Relaxed surfaces of Ti3PtC2 (P63/mmc)

Miller indices refer to the conventional cell with roughly a = 3.0 Å, c = 17.4 Å. A slab's termination, or an adsorbate's site, needn't be the most stable one. Unless it was free, the lattice is the bulk crystal's, which may come from another functional.

A (0001) slab with Pt beyond the crystal's formula (4 C, 3 Pt and 6 Ti atoms), relaxed in PBEsol:
13
Lattice="3.0131 0 0 -1.5065 2.6094 0 0 0 32.8083" pbc="T T F"
Pt 0 0 7.486
Ti 1.507 0.87 9.478
C 0 1.74 10.59
Ti 0 0 11.876
C 1.507 0.87 13.155
Ti 0 1.74 14.273
Pt 0 0 16.404
Ti 0 1.74 18.535
C 1.507 0.87 19.653
Ti 0 0 20.932
C 0 1.74 22.218
Ti 1.507 0.87 23.331
Pt 0 0 25.322

A (0001) slab (8 C, 4 Pt and 12 Ti atoms), relaxed in PBEsol:
24
Lattice="3.0131 0 0 0 5.2188 0 0 0 32.8083" pbc="T T F"
Pt 0 5.105 7.605
Ti 1.507 0.846 9.485
Ti 0 3.534 9.493
C 0 1.749 10.563
C 1.507 4.359 10.604
Ti 0 0.016 11.887
Ti 1.507 2.611 11.871
C 1.507 0.881 13.157
C 0 3.486 13.153
Ti 0 1.749 14.269
Ti 1.507 4.358 14.273
Pt 0 0.011 16.404
Pt 1.507 2.62 16.404
Ti 0 1.748 18.536
Ti 1.507 4.358 18.539
C 1.507 0.877 19.655
C 0 3.49 19.652
Ti 0 0.002 20.938
Ti 1.507 2.625 20.921
C 0 1.749 22.205
C 1.507 4.359 22.245
Ti 1.507 0.925 23.316
Ti 0 3.456 23.323
Pt 1.507 2.496 25.203
